Relaxed structures: CsGaRe2O6

In CsGaRe2O6, one Re atom in 6 was replaced by Nb or Sb. All runs used one cell of 30 atoms, in which the atoms and the lattice relaxed.

CsGaRe2O6 (P4/mmm), relaxed in PBEsol (Quantum ESPRESSO):
{"group": "P4/mmm", "cell": {"a": 5.918, "c": 3.773}, "sites": [["Cs", "1d", 0.5, 0.5, 0.5], ["Ga", "1a", 0, 0, 0], ["O", "2e", 0, 0.5, 0.5], ["O", "4j", 0.2234, 0.2234, 0], ["Re", "2f", 0, 0.5, 0]]}

Nb substituting for Re in CsGaRe2O6 (P4/mmm), 1 in 6, relaxed in PBEsol (Quantum ESPRESSO):
{"group": "Pmmm", "cell": {"a": 5.887, "b": 5.944, "c": 11.402}, "sites": [["Cs", "1h", 0.5, 0.5, 0.5], ["Cs", "2t", 0.5, 0.5, 0.1716], ["Ga", "1a", 0, 0, 0], ["Ga", "2q", 0, 0, 0.3338], ["Nb", "1b", 0.5, 0, 0], ["O", "8A", 0.2237, 0.2231, 0.3343], ["O", "1d", 0.5, 0, 0.5], ["O", "1g", 0, 0.5, 0.5], ["O", "2r", 0, 0.5, 0.167], ["O", "2s", 0.5, 0, 0.17], ["O", "4y", 0.2263, 0.2295, 0], ["Re", "1e", 0, 0.5, 0], ["Re", "2r", 0, 0.5, 0.3333], ["Re", "2s", 0.5, 0, 0.336]]}

Sb substituting for Re in CsGaRe2O6 (P4/mmm), 1 in 6, relaxed in PBEsol (Quantum ESPRESSO):
30
Lattice="6.0186 0 -0.0008 0 5.9934 0 -0.0015 0 11.5061" pbc="T T T"
Sb 2.876 0.006 0.012
O 1.267 1.355 0.006
O 4.787 1.529 0.006
Re 0.054 3.003 0.013
O 4.787 4.477 0.006
O 1.267 4.651 0.006
O 0.059 3.003 1.935
Cs 3.029 3.003 2.008
O 2.707 0.006 2.134
O 4.676 1.288 3.844
O 4.676 4.718 3.844
Ga 0.058 0.006 3.899
Re 3.07 0.006 3.895
Re 0 3.003 3.874
O 1.318 1.37 3.965
O 1.318 4.637 3.965
O 3.01 0.006 5.765
Cs 3.002 3.003 5.764
O 5.956 3.003 5.765
Ga 0.067 0.006 7.645
Re 3.079 0.006 7.633
O 1.32 1.374 7.567
O 1.32 4.632 7.567
O 4.681 1.287 7.687
Re 0.002 3.003 7.656
O 4.681 4.719 7.687
O 2.711 0.006 9.392
Cs 3.029 3.003 9.519
O 0.059 3.003 9.592
Ga 5.895 0.006 11.498
